Relaxed point defects in Al9InMg5Te20 (I-4)

Each is one defect in a periodic cell, named by the atoms that it adds and removes. Nearby atoms may have rearranged, and its site needn't be the most stable one. Unless it was free, the lattice is the bulk crystal's, which may come from another functional.

One interstitial Al atom (Al19In2Mg10Te40, charge +2, atomic moments summing to 0.4 μB), relaxed in r2SCAN+rVV10:
71
Lattice="0 0 11.8207 13.887 0 0 0 13.887 0" pbc="T T T"
Al 2.776 5.602 0.014
Al 11.049 8.333 0.023
Te 6.085 2.079 1.171
Te 7.703 11.847 1.207
Te 2.107 0.806 1.279
Te 10.4 3.573 1.319
Te 0.65 4.769 1.33
Te 13.155 9.181 1.345
Te 11.713 13.082 1.309
Te 4.901 6.376 1.379
Te 8.938 7.491 1.382
Te 3.448 10.281 1.366
Mg 11.181 1.418 2.879
Al 1.369 2.765 2.856
Mg 5.449 4.134 2.907
Al 9.812 5.55 2.909
Mg 0.005 6.993 2.902
Mg 8.272 9.719 2.937
Al 12.441 11.144 2.931
Mg 2.686 12.483 2.892
In 6.727 13.866 2.859
Al 4.136 8.326 2.97
Te 8.953 0.753 4.549
Te 13.339 2.02 4.5
Te 3.298 3.441 4.51
Te 7.728 4.848 4.494
Te 11.71 6.302 4.54
Te 2.16 7.637 4.547
Te 10.449 10.473 4.519
Te 0.509 11.878 4.509
Te 6.113 9.03 4.563
Te 4.8 13.014 4.664
Al 3.845 1.258 5.836
Al 12.742 4.223 5.765
Al 1.321 9.766 5.859
Al 6.917 6.98 5.978
Al 9.702 12.492 6.01
Al 8.324 2.802 6.251
Te 13.036 9.009 7.122
Te 0.928 4.951 7.162
Te 4.78 6.113 7.198
Te 9.073 7.79 7.207
Te 1.831 0.499 7.314
Te 3.425 10.521 7.254
Te 7.553 11.683 7.253
Te 11.826 13.347 7.263
Te 5.897 2.047 7.355
Te 10.731 3.532 7.377
Mg 4.131 8.324 8.833
Al 11.133 1.359 8.917
Mg 1.331 2.773 8.857
Al 5.455 4.223 8.874
Mg 9.7 5.707 8.919
In 13.881 6.988 8.853
Al 8.305 9.714 8.852
Mg 12.482 11.115 8.861
Al 2.695 12.449 8.878
Mg 6.888 13.779 8.942
Te 9.096 0.714 10.422
Te 7.479 4.915 10.379
Te 6.351 8.931 10.414
Te 10.268 10.424 10.436
Te 13.05 2.128 10.506
Te 3.521 3.478 10.456
Te 0.765 11.721 10.503
Te 4.671 13.162 10.473
Te 11.842 6.167 10.592
Te 2.039 7.781 10.582
Al 8.28 2.827 11.764
Al 5.53 11.035 11.774
Al 13.858 13.863 11.804

One interstitial In atom (Al18In3Mg10Te40, charge +3), loosely relaxed in r2SCAN+rVV10:
71
Lattice="0 0 11.8207 13.887 0 0 0 13.887 0" pbc="T T T"
Al 0.001 -0.001 0
Al 2.85 5.619 0.03
Al 11.039 8.268 0.036
Te 6.111 2.063 1.238
Te 7.777 11.83 1.237
Te 2.147 0.822 1.285
Te 10.383 3.611 1.343
Te 0.702 4.774 1.329
Te 13.189 9.119 1.329
Te 3.504 10.285 1.347
Te 11.743 13.071 1.288
Te 4.951 6.409 1.389
Te 8.934 7.485 1.393
Mg 10.925 1.34 2.813
Al 1.533 2.816 2.837
Al 12.356 11.074 2.839
Mg 2.962 12.553 2.815
In 6.94 0.001 2.916
Mg 5.611 4.206 2.949
Al 9.677 5.542 2.984
Mg 0.002 6.945 2.955
Al 4.211 8.349 2.985
Mg 8.278 9.687 2.951
Te 13.219 2.205 4.328
Te 0.67 11.679 4.329
Te 3.371 3.507 4.545
Te 11.689 6.26 4.534
Te 2.2 7.625 4.536
Te 10.521 10.375 4.547
Te 7.764 4.798 4.611
Te 6.128 9.084 4.611
Te 8.975 0.817 4.686
Te 4.914 13.062 4.692
Al 4.246 1.412 5.827
Al 9.643 12.47 5.827
In -0.001 -0.001 5.908
Al 6.946 6.941 5.909
Al 12.472 4.242 5.992
Al 1.418 9.642 5.994
Te 0.82 4.911 7.129
Te 13.067 8.977 7.131
Te 4.804 6.126 7.211
Te 9.087 7.763 7.209
Te 6.262 2.2 7.283
Te 10.377 3.37 7.276
Te 3.514 10.52 7.273
Te 7.627 11.69 7.288
Te 2.207 0.667 7.489
Te 11.68 13.219 7.49
Al 5.538 4.209 8.836
Al 8.346 9.676 8.836
Mg 6.946 0.003 8.867
Mg 9.684 5.612 8.872
In 13.884 6.942 8.901
Mg 4.204 8.278 8.871
Al 11.072 1.531 8.981
Mg 1.341 2.959 9.004
Mg 12.551 10.928 9.005
Al 2.814 12.354 8.981
Te 7.481 4.951 10.428
Te 6.406 8.933 10.431
Te 9.118 0.698 10.495
Te 13.07 2.142 10.53
Te 3.607 3.5 10.478
Te 10.282 10.381 10.473
Te 0.821 11.74 10.535
Te 4.772 13.185 10.488
Te 11.828 6.111 10.584
Te 2.057 7.776 10.579
Al 8.269 2.849 11.785
Al 5.621 11.038 11.787

One interstitial In atom (Al18In3Mg10Te40, charge +1), relaxed in r2SCAN+rVV10:
71
Lattice="0 0 11.8207 13.887 0 0 0 13.887 0" pbc="T T T"
Al 13.884 0.036 0.031
Al 2.754 5.488 0.004
Al 11.168 8.237 0.028
Te 6.161 2.055 1.245
Te 7.769 11.914 1.192
Te 2.147 0.815 1.344
Te 4.861 6.337 1.322
Te 3.45 10.357 1.332
Te 11.751 13.086 1.321
Te 10.448 3.587 1.354
Te 0.663 4.703 1.385
Te 9.034 7.468 1.353
Te 13.259 9.113 1.368
Al 4.056 8.313 2.833
Mg 8.501 9.777 2.773
Mg 11.148 1.395 2.931
Mg 5.584 4.176 2.948
Al 12.511 11.124 2.886
In 6.963 0.012 2.987
Al 1.417 2.748 2.962
Al 9.749 5.523 2.972
Mg 0.003 6.906 2.965
Mg 2.807 12.532 2.974
Te 6.267 8.832 4.184
Te 13.34 2.002 4.535
Te 3.409 3.428 4.537
Te 10.557 10.438 4.515
Te 0.555 11.885 4.49
Te 7.802 4.739 4.563
Te 11.7 6.247 4.566
Te 2.205 7.626 4.558
Te 9.037 0.841 4.673
Te 4.934 13.021 4.726
Al 1.191 9.719 5.794
Al 4.168 1.339 5.947
Al 12.541 4.121 5.875
Al 6.977 6.854 5.882
Al 9.946 12.601 5.868
In 5.963 9.694 6.999
Te 0.837 4.895 7.103
Te 12.966 8.964 7.141
Te 6.288 2.21 7.246
Te 4.815 6.115 7.225
Te 9.079 7.781 7.217
Te 2.026 0.568 7.265
Te 10.445 3.372 7.28
Te 11.994 13.37 7.311
Te 3.095 10.43 7.472
Te 7.953 11.882 7.461
Mg 1.363 2.776 8.832
Al 5.542 4.159 8.842
Mg 9.717 5.569 8.846
In 13.879 6.921 8.821
Al 11.157 1.424 8.887
Al 8.427 9.687 8.947
Mg 12.555 11.122 8.868
Al 2.705 12.581 8.943
Mg 6.952 0.146 8.958
Mg 4.19 8.204 9.009
Te 3.568 3.425 10.413
Te 7.5 4.925 10.419
Te 4.765 13.179 10.441
Te 9.187 0.727 10.488
Te 13.101 2.149 10.495
Te 10.408 10.364 10.506
Te 0.8 11.795 10.545
Te 11.861 6.08 10.55
Te 2.01 7.686 10.608
Te 6.441 8.953 10.553
Al 8.335 2.838 11.807
Al 5.593 11.089 11.819

One interstitial In atom (Al18In3Mg10Te40, charge +2, atomic moments summing to 0.6 μB), relaxed in r2SCAN+rVV10:
71
Lattice="0 0 11.8207 13.887 0 0 0 13.887 0" pbc="T T T"
Al 0.002 -0.001 -0.001
Al 2.875 5.652 0.021
Al 11.018 8.237 0.024
Te 2.135 0.838 1.291
Te 6.093 2.07 1.255
Te 10.359 3.608 1.344
Te 0.734 4.802 1.302
Te 13.16 9.09 1.301
Te 7.793 11.823 1.255
Te 11.756 13.054 1.296
Te 4.977 6.412 1.389
Te 8.915 7.48 1.392
Te 3.534 10.283 1.351
Mg 10.948 1.342 2.812
Al 1.505 2.843 2.84
Al 12.378 11.044 2.842
Mg 2.937 12.549 2.813
In 6.939 0.002 2.922
Mg 5.59 4.208 2.97
Al 9.686 5.551 2.985
Mg 0.001 6.945 2.95
Al 4.202 8.335 2.986
Mg 8.298 9.683 2.968
Te 13.179 2.333 4.25
Te 0.707 11.55 4.249
Te 11.666 6.336 4.542
Te 2.222 7.549 4.542
Te 3.366 3.493 4.556
Te 7.766 4.805 4.604
Te 6.127 9.073 4.601
Te 10.52 10.386 4.56
Te 8.981 0.805 4.677
Te 4.904 13.078 4.681
In 0.004 0.001 5.908
Al 4.276 1.42 5.873
Al 12.466 4.277 5.949
Al 6.947 6.941 5.91
Al 1.422 9.608 5.949
Al 9.613 12.464 5.871
Te 0.808 4.906 7.142
Te 13.079 8.984 7.144
Te 4.811 6.127 7.216
Te 9.08 7.765 7.216
Te 6.337 2.224 7.275
Te 10.389 3.369 7.263
Te 3.498 10.521 7.26
Te 7.553 11.668 7.278
Te 2.334 0.708 7.574
Te 11.559 13.181 7.568
Al 5.549 4.202 8.832
Al 8.334 9.686 8.834
Mg 6.943 0.002 8.869
Mg 9.683 5.592 8.851
In 13.884 6.943 8.899
Mg 4.209 8.3 8.852
Al 11.046 1.507 8.976
Mg 1.341 2.94 9.009
Mg 12.547 10.951 9.01
Al 2.841 12.378 8.978
Te 7.478 4.97 10.424
Te 6.412 8.911 10.433
Te 9.09 0.728 10.516
Te 13.052 2.131 10.526
Te 3.608 3.53 10.473
Te 10.28 10.354 10.471
Te 0.837 11.75 10.53
Te 4.797 13.155 10.514
Te 11.82 6.092 10.568
Te 2.068 7.793 10.562
Al 8.238 2.87 11.797
Al 5.652 11.016 11.797

Te in place of one Mg atom (Al18In2Mg9Te41, charge +2), relaxed in r2SCAN+rVV10:
70
Lattice="0 0 11.8207 13.887 0 0 0 13.887 0" pbc="T T T"
Al 11.072 8.318 0.042
Al 2.816 5.603 0.09
Al 0.005 13.84 0.072
Te 6.139 2.082 1.24
Te 7.742 11.828 1.238
Te 2.138 0.822 1.322
Te 0.683 4.742 1.348
Te 13.207 9.158 1.344
Te 11.737 13.066 1.339
Te 10.413 3.554 1.37
Te 4.948 6.388 1.393
Te 8.966 7.501 1.393
Te 3.462 10.29 1.378
Al 1.401 2.766 2.932
Mg 13.875 6.963 2.922
Al 12.477 11.115 2.948
Mg 2.776 12.499 2.93
In 6.939 13.878 2.943
Mg 11.096 1.355 2.967
Mg 5.606 4.195 2.98
Al 9.719 5.544 2.966
Al 4.173 8.333 2.989
Mg 8.304 9.711 2.974
Te 13.34 1.992 4.521
Te 3.368 3.486 4.525
Te 11.708 6.263 4.543
Te 10.516 10.423 4.543
Te 0.572 11.866 4.524
Te 7.786 4.802 4.594
Te 2.159 7.626 4.561
Te 6.113 9.06 4.594
Te 8.976 0.814 4.676
Te 4.882 13.074 4.671
Al 12.491 4.108 5.809
Al 4.195 1.4 5.866
Al 6.959 6.936 5.9
Al 1.351 9.758 5.891
Al 9.748 12.526 5.927
Te 0.825 5.043 7.013
Te 13.055 9.005 7.138
Te 2.028 0.44 7.177
Te 4.813 6.115 7.22
Te 9.072 7.775 7.223
Te 6.265 2.175 7.274
Te 10.449 3.402 7.294
Te 3.466 10.525 7.27
Te 7.636 11.689 7.259
Te 11.874 13.33 7.283
Al 11.041 1.372 8.833
Al 5.621 4.2 8.801
Mg 4.212 8.313 8.847
Al 8.341 9.713 8.845
Te 1.362 2.78 8.875
Mg 9.719 5.62 8.852
In 13.848 7.024 8.923
Mg 12.476 11.118 8.877
Al 2.792 12.421 8.946
Mg 6.937 13.846 8.866
Te 7.514 4.951 10.441
Te 6.391 8.956 10.437
Te 9.119 0.687 10.473
Te 10.3 10.402 10.455
Te 0.789 11.766 10.49
Te 4.748 13.194 10.491
Te 12.895 2.119 10.629
Te 3.761 3.439 10.591
Te 11.83 6.125 10.606
Te 2.09 7.723 10.568
Al 8.308 2.826 11.782
Al 5.572 11.045 11.811

Te in place of one Mg atom (Al18In2Mg9Te41, charge +1, atomic moments summing to 0.6 μB), loosely relaxed in r2SCAN+rVV10:
70
Lattice="0 0 11.8207 13.887 0 0 0 13.887 0" pbc="T T T"
Al 2.863 5.544 0.037
Al 11.068 8.313 0.035
Al 0.008 13.847 0.087
Te 6.115 2.083 1.236
Te 7.761 11.821 1.235
Te 2.142 0.82 1.339
Te 13.2 9.148 1.334
Te 10.391 3.557 1.385
Te 0.725 4.739 1.355
Te 4.955 6.384 1.4
Te 8.955 7.517 1.385
Te 3.483 10.304 1.387
Te 11.744 13.066 1.363
In 6.962 0.006 2.923
Al 1.421 2.772 2.949
Mg 0.005 6.952 2.911
Al 12.47 11.091 2.945
Mg 11.129 1.375 2.988
Mg 5.606 4.194 2.988
Al 9.705 5.557 2.96
Al 4.184 8.334 2.983
Mg 8.307 9.714 2.986
Mg 2.783 12.507 2.953
Te 3.39 3.47 4.547
Te 11.693 6.296 4.51
Te 2.173 7.64 4.546
Te 0.555 11.849 4.506
Te 13.354 2.046 4.552
Te 7.793 4.805 4.602
Te 6.122 9.054 4.601
Te 10.515 10.422 4.562
Te 8.992 0.823 4.675
Te 4.926 13.069 4.653
Al 12.54 4.195 5.833
Al 4.23 1.378 5.89
Al 6.96 6.931 5.916
Al 1.356 9.759 5.89
Al 9.762 12.542 5.937
Te 0.854 5.142 7.008
Te 2.116 0.319 7.12
Te 4.827 6.105 7.231
Te 9.08 7.773 7.231
Te 13.066 9.032 7.163
Te 6.288 2.196 7.285
Te 10.499 3.417 7.307
Te 3.475 10.483 7.285
Te 7.644 11.694 7.259
Te 11.877 13.369 7.304
Te 0.9 2.615 8.551
Al 8.346 9.716 8.845
Al 11.042 1.393 8.897
Al 5.563 4.181 8.859
Mg 9.727 5.611 8.86
In 13.88 7.045 8.94
Mg 4.207 8.283 8.853
Mg 12.488 11.152 8.882
Al 2.815 12.404 8.941
Mg 6.914 13.858 8.856
Te 7.522 4.941 10.435
Te 6.393 8.957 10.432
Te 9.079 0.68 10.474
Te 3.635 3.415 10.487
Te 10.307 10.407 10.451
Te 0.8 11.776 10.498
Te 4.753 13.192 10.5
Te 11.842 6.131 10.604
Te 2.111 7.728 10.605
Te 12.855 2.122 10.718
Al 8.29 2.824 11.788
Al 5.586 11.05 11.808

Te in place of one Al atom (Al17In2Mg10Te41, charge +3), relaxed in r2SCAN+rVV10:
70
Lattice="0 0 11.8207 13.887 0 0 0 13.887 0" pbc="T T T"
Al 5.543 10.976 0.034
Al 11.147 8.394 0.106
Te 2.408 0.716 1.027
Te 0.388 4.88 1.031
Te 6.13 2.056 1.203
Te 7.734 11.795 1.203
Te 10.456 3.561 1.346
Te 4.797 6.34 1.408
Te 9.016 7.522 1.372
Te 13.26 9.211 1.407
Te 3.445 10.244 1.414
Te 11.868 13.125 1.355
Te 1.36 2.745 2.934
Mg 5.62 4.17 2.934
Al 9.734 5.523 2.929
Mg 2.79 12.464 2.943
In 6.926 13.872 2.89
Mg 11.075 1.367 2.966
Mg 13.88 6.994 2.967
Al 4.166 8.306 3.027
Mg 8.306 9.704 2.964
Al 12.494 11.157 2.984
Te 7.805 4.775 4.542
Te 11.738 6.118 4.521
Te 10.487 10.481 4.546
Te 0.586 11.887 4.541
Te 8.919 0.875 4.629
Te 2.187 7.582 4.59
Te 6.147 9.027 4.604
Te 4.875 13.144 4.642
Te 3.436 3.649 4.771
Te 13.201 1.695 4.903
Al 7.019 6.893 5.869
Al 1.372 9.747 5.86
Al 9.674 12.6 5.865
Al 4.191 1.358 6.034
Al 12.441 4.073 6.01
Te 13.03 9.004 7.04
Te 4.857 5.979 7.137
Te 0.744 4.876 7.175
Te 3.498 10.514 7.221
Te 11.845 13.519 7.155
Te 2.071 0.561 7.349
Te 6.322 2.154 7.342
Te 9.096 7.731 7.277
Te 7.638 11.755 7.33
Te 10.301 3.434 7.371
Mg 4.208 8.265 8.719
Mg 12.52 11.147 8.722
In 0.056 7.049 8.796
Al 8.356 9.718 8.841
Al 11.057 1.469 8.914
Mg 1.38 2.778 8.875
Al 5.6 4.143 8.889
Al 2.727 12.407 8.86
Mg 6.909 0.002 9.012
Mg 9.741 5.61 9.012
Te 3.557 3.528 10.432
Te 6.37 8.942 10.386
Te 10.379 10.407 10.389
Te 0.766 11.668 10.424
Te 9.156 0.647 10.526
Te 13.089 2.083 10.462
Te 7.499 4.952 10.514
Te 2.102 7.858 10.491
Te 4.59 13.151 10.6
Te 12.036 6.201 10.698
Al 2.75 5.656 11.73
Al 0.042 13.829 11.715
Al 8.331 2.806 11.803

Te in place of one In atom (Al18InMg10Te41, charge +3), relaxed in r2SCAN+rVV10:
70
Lattice="0 0 11.8207 13.887 0 0 0 13.887 0" pbc="T T T"
Al 0.004 13.875 0.003
Al 2.841 5.573 0.101
Al 11.044 8.269 0.118
Te 10.412 3.762 1.219
Te 3.48 10.145 1.232
Te 2.157 0.818 1.289
Te 6.145 2.115 1.299
Te 7.76 11.78 1.287
Te 11.725 13.061 1.278
Te 0.719 4.741 1.392
Te 4.967 6.347 1.425
Te 8.897 7.557 1.435
Te 13.176 9.128 1.38
Mg 11.138 1.416 2.819
Mg 2.794 12.456 2.811
Al 1.365 2.71 2.931
Al 12.551 11.176 2.912
In 6.943 13.885 2.946
Al 9.658 5.597 2.986
Mg 0.01 6.94 2.951
Al 4.217 8.306 2.989
Mg 5.519 4.184 3.09
Mg 8.361 9.717 3.103
Te 13.291 1.965 4.492
Te 11.7 6.227 4.516
Te 2.183 7.662 4.533
Te 0.614 11.946 4.465
Te 9.062 0.795 4.599
Te 7.769 4.779 4.619
Te 6.118 9.09 4.629
Te 4.86 13.073 4.628
Te 3.204 3.46 4.687
Te 10.715 10.436 4.69
Al 12.541 4.106 5.804
Al 1.318 9.799 5.784
Al 6.945 6.932 5.906
Al 4.087 1.3 5.998
Al 9.826 12.594 6.01
Te 12.844 9.042 6.904
Te 0.986 4.895 6.98
Te 6.235 2.169 7.242
Te 4.8 6.126 7.206
Te 9.087 7.742 7.21
Te 1.983 0.522 7.341
Te 10.509 3.402 7.302
Te 3.351 10.484 7.299
Te 7.682 11.715 7.251
Te 11.928 13.381 7.343
Al 5.526 4.174 8.799
Mg 4.192 8.315 8.828
Al 8.356 9.693 8.806
Mg 6.943 -0.001 8.868
Al 11.127 1.423 8.93
Mg 1.38 2.739 8.895
Mg 9.685 5.563 8.853
Te 13.848 6.941 8.855
Mg 12.509 11.144 8.877
Al 2.759 12.466 8.927
Te 3.556 3.54 10.43
Te 7.454 4.978 10.39
Te 6.412 8.912 10.387
Te 10.35 10.292 10.418
Te 9.115 0.727 10.483
Te 13.082 2.137 10.527
Te 0.807 11.731 10.518
Te 4.772 13.155 10.482
Te 2.036 7.882 10.729
Te 11.812 5.906 10.807
Al 8.247 2.877 11.724
Al 5.64 11.014 11.741

Te in place of one In atom (Al18InMg10Te41, charge +1), relaxed in r2SCAN+rVV10:
70
Lattice="0 0 11.8207 13.887 0 0 0 13.887 0" pbc="T T T"
Al 2.852 5.556 0.086
Al 11.037 8.318 0.084
Te 6.134 2.063 1.248
Te 7.759 11.824 1.25
Te 2.139 0.821 1.3
Te 11.755 13.067 1.295
Te 10.394 3.602 1.359
Te 0.705 4.75 1.37
Te 4.964 6.371 1.416
Te 8.922 7.511 1.414
Te 13.184 9.133 1.363
Te 3.493 10.28 1.351
Mg 11.108 1.362 2.91
Al 1.396 2.743 2.928
Al 12.493 11.14 2.919
Mg 2.785 12.517 2.904
In 6.943 -0.001 2.955
Mg 5.581 4.159 3.002
Al 9.687 5.547 2.983
Mg 0.001 6.943 2.954
Al 4.194 8.335 2.981
Mg 8.31 9.725 2.999
Te 13.321 1.975 4.498
Te 11.694 6.236 4.539
Te 2.19 7.645 4.545
Te 10.55 10.436 4.548
Te 0.569 11.904 4.484
Te 3.344 3.444 4.555
Te 7.766 4.803 4.612
Te 6.123 9.068 4.605
Te 9.008 0.81 4.661
Te 4.881 13.069 4.656
Al 12.504 4.09 5.822
Al 1.37 9.793 5.822
Al 4.124 1.339 5.946
Al 6.943 6.937 5.917
Al 9.772 12.541 5.946
Te 0.885 4.809 6.999
Te 12.986 9.085 6.992
Te 4.807 6.122 7.234
Te 9.079 7.762 7.228
Te 2.015 0.545 7.303
Te 6.247 2.182 7.261
Te 10.449 3.38 7.295
Te 3.43 10.503 7.289
Te 7.647 11.701 7.26
Te 11.88 13.344 7.303
Al 5.54 4.167 8.834
Mg 9.688 5.573 8.849
Mg 4.196 8.314 8.849
Al 8.344 9.711 8.833
Al 11.118 1.402 8.896
Mg 1.373 2.743 8.877
Te 13.88 6.942 8.864
Mg 12.515 11.142 8.88
Al 2.772 12.482 8.893
Mg 6.948 13.884 8.866
Te 3.563 3.498 10.437
Te 7.487 4.93 10.423
Te 6.396 8.953 10.425
Te 10.322 10.375 10.435
Te 9.132 0.699 10.471
Te 13.071 2.135 10.497
Te 0.821 11.749 10.498
Te 4.761 13.182 10.465
Te 11.751 6.046 10.734
Te 2.138 7.824 10.732
Al 0.004 0 11.812
Al 8.29 2.824 11.782
Al 5.602 11.061 11.784

Mg in place of one Te atom (Al18In2Mg11Te39, charge +2), relaxed in r2SCAN+rVV10:
70
Lattice="0 0 11.8207 13.887 0 0 0 13.887 0" pbc="T T T"
Al 0.024 0.003 0.064
Te 7.753 11.84 1.143
Te 9.193 7.442 1.153
Te 6.159 2.083 1.252
Te 10.425 3.562 1.333
Te 13.348 9.182 1.299
Te 11.76 13.081 1.316
Te 2.126 0.86 1.362
Te 0.779 4.882 1.426
Te 4.912 6.422 1.388
Te 3.456 10.351 1.37
Mg 8.371 9.665 2.768
Al 9.772 5.614 2.932
Al 12.472 11.096 2.92
In 6.946 13.85 2.907
Mg 11.182 1.321 3.003
Al 1.382 2.763 2.993
Mg 5.552 4.213 2.96
Mg 0.04 7.096 3.044
Al 4.148 8.388 2.974
Mg 2.734 12.505 2.997
Te 7.809 4.863 4.502
Te 11.703 6.329 4.536
Te 6.207 9.087 4.466
Te 10.49 10.373 4.468
Te 8.992 0.798 4.628
Te 13.316 2.119 4.595
Te 3.327 3.554 4.565
Te 2.232 7.623 4.635
Te 0.515 11.781 4.556
Te 4.894 13.113 4.647
Al 6.978 6.99 5.846
Al 4.136 1.406 5.887
Al 12.521 4.251 5.937
Al 9.737 12.49 5.868
Al 1.303 9.691 6.006
Te 2.027 0.581 7.226
Te 6.264 2.226 7.224
Te 4.87 6.164 7.202
Te 9.11 7.84 7.192
Te 11.847 13.356 7.206
Te 10.39 3.407 7.268
Te 13.02 8.953 7.337
Te 3.445 10.55 7.264
Te 7.639 11.695 7.257
Te 0.558 5.144 7.453
Mg 9.312 5.524 8.597
Mg 1.476 2.857 8.702
Mg 6.899 0.006 8.815
Al 11.033 1.378 8.791
Al 5.518 4.185 8.803
Mg 4.106 8.328 8.812
Mg 12.513 11.208 8.839
Al 8.311 9.728 8.86
Al 2.785 12.536 8.856
In 13.31 6.982 9.442
Te 13.135 2.062 10.302
Te 9.125 0.679 10.428
Te 3.57 3.486 10.434
Te 6.336 8.96 10.41
Te 10.368 10.338 10.423
Te 7.438 4.946 10.476
Te 1.97 7.75 10.535
Te 0.813 11.842 10.46
Te 4.739 13.236 10.459
Mg 12.507 4.562 11.468
Al 8.269 2.79 11.72
Al 2.875 5.66 11.745
Al 11.352 8.267 11.685
Al 5.547 11.084 11.761

Mg in place of one Te atom (Al18In2Mg11Te39, charge +4), relaxed in r2SCAN+rVV10:
70
Lattice="0 0 11.8207 13.887 0 0 0 13.887 0" pbc="T T T"
Al 0.078 13.761 0.074
Mg 12.616 3.723 0.391
Al 10.832 8.895 0.458
Te 6.143 2.091 1.23
Te 7.763 11.864 1.215
Te 2.191 0.848 1.272
Te 3.441 10.352 1.321
Te 11.754 13.088 1.306
Te 4.958 6.421 1.397
Te 8.889 7.51 1.385
Te 13.207 9.219 1.358
Te 10.167 3.551 1.538
Te 0.874 4.916 1.558
In 6.957 0.013 2.94
Al 4.156 8.417 2.918
Mg 2.822 12.549 2.936
Al 1.503 2.692 2.983
Mg 5.59 4.186 2.955
Mg 8.236 9.8 3.006
Al 12.499 11.215 3
Mg 11.056 1.252 3.052
Al 9.703 5.686 3.107
Mg 13.838 7.135 3.099
Te 13.343 2.01 4.443
Te 3.431 3.467 4.548
Te 10.52 10.415 4.525
Te 0.588 11.979 4.518
Te 11.697 6.308 4.635
Te 2.213 7.719 4.552
Te 6.025 9.226 4.559
Te 8.946 0.806 4.74
Te 7.719 4.951 4.677
Te 4.929 13.083 4.664
Al 12.571 4.116 5.787
Al 1.404 9.868 5.839
Al 4.189 1.353 5.926
Al 6.835 7.156 5.89
Al 9.729 12.491 5.95
Te 0.904 4.786 7.017
Te 13.078 9.025 7.064
Te 4.765 6.195 7.248
Te 9.022 7.815 7.2
Te 11.889 13.271 7.249
Te 2.058 0.552 7.254
Te 6.259 2.254 7.315
Te 10.606 3.318 7.285
Te 3.481 10.556 7.287
Te 7.607 11.688 7.271
Mg 8.666 5.131 7.801
In 0.579 7.088 8.411
Mg 6.943 0 8.849
Al 11.039 1.277 8.81
Mg 1.532 2.757 8.792
Al 5.469 4.226 8.864
Mg 4.225 8.405 8.885
Al 8.255 9.707 8.86
Mg 12.605 11.119 8.868
Al 2.816 12.52 8.883
Te 13.184 1.899 10.295
Te 7.535 4.991 10.324
Te 10.311 10.467 10.348
Te 9.149 0.664 10.483
Te 3.567 3.489 10.502
Te 6.387 8.959 10.511
Te 0.88 11.717 10.484
Te 4.773 13.238 10.464
Te 2.014 7.834 10.62
Al 8.2 2.815 11.622
Al 2.918 5.656 11.775
Al 5.576 11.116 11.791

Mg in place of one Te atom (Al18In2Mg11Te39, charge -2), relaxed in r2SCAN+rVV10:
70
Lattice="0 0 11.8207 13.887 0 0 0 13.887 0" pbc="T T T"
Al 13.884 0.029 0.033
Al 11.159 8.325 0.012
Te 7.257 10.835 0.607
Te 6.128 2.151 1.205
Te 4.94 6.61 1.294
Te 2.128 0.852 1.352
Te 10.404 3.484 1.415
Te 0.76 4.847 1.351
Te 13.218 9.16 1.4
Te 11.747 13.097 1.352
Te 9.089 7.481 1.466
Te 3.116 10.367 1.528
In 7.49 13.59 2.498
Mg 5.6 4.253 2.828
Al 1.455 2.844 2.925
Mg 8.207 9.75 2.914
Al 9.727 5.428 3.004
Mg 0.044 6.988 2.993
Al 4.101 8.496 3.006
Al 12.468 11.148 2.958
Mg 11.003 1.289 3.121
Mg 2.843 12.639 3.11
Te 13.352 2.063 4.461
Te 3.429 3.579 4.506
Te 11.721 6.213 4.527
Te 10.407 10.533 4.464
Te 5.086 13.259 4.525
Te 7.699 4.834 4.575
Te 2.227 7.588 4.627
Te 6.105 9.116 4.605
Te 0.536 11.867 4.572
Te 8.989 0.879 4.937
Al 4.213 1.398 5.837
Al 12.558 4.116 5.887
Al 6.998 6.998 5.925
Al 1.397 9.752 5.895
Al 9.693 12.564 6.059
Te 0.833 4.897 7.138
Te 9.205 7.801 7.067
Te 13.078 9.001 7.095
Te 2.042 0.664 7.203
Te 10.487 3.416 7.332
Te 3.468 10.583 7.267
Te 6.223 2.236 7.356
Te 4.917 6.402 7.442
Te 11.877 13.313 7.362
Te 7.674 11.564 7.47
Mg 9.766 5.688 8.76
In 13.845 6.941 8.83
Al 2.755 12.6 8.801
Al 11.097 1.389 8.912
Mg 1.37 2.781 8.865
Al 5.527 4.271 8.852
Mg 12.562 11.085 8.874
Mg 6.859 13.806 8.904
Al 8.209 9.359 9.046
Mg 4.45 8.705 9.175
Te 3.555 3.575 10.443
Te 7.559 5.036 10.369
Te 10.402 10.316 10.382
Te 9.064 0.76 10.465
Te 13.071 2.139 10.5
Te 2.027 7.822 10.459
Te 0.829 11.836 10.455
Te 4.666 13.079 10.486
Te 11.832 6.107 10.592
Mg 6.898 8.257 11.259
Al 4.898 10.494 11.344
Al 8.247 2.893 11.812
Al 2.806 5.716 11.755
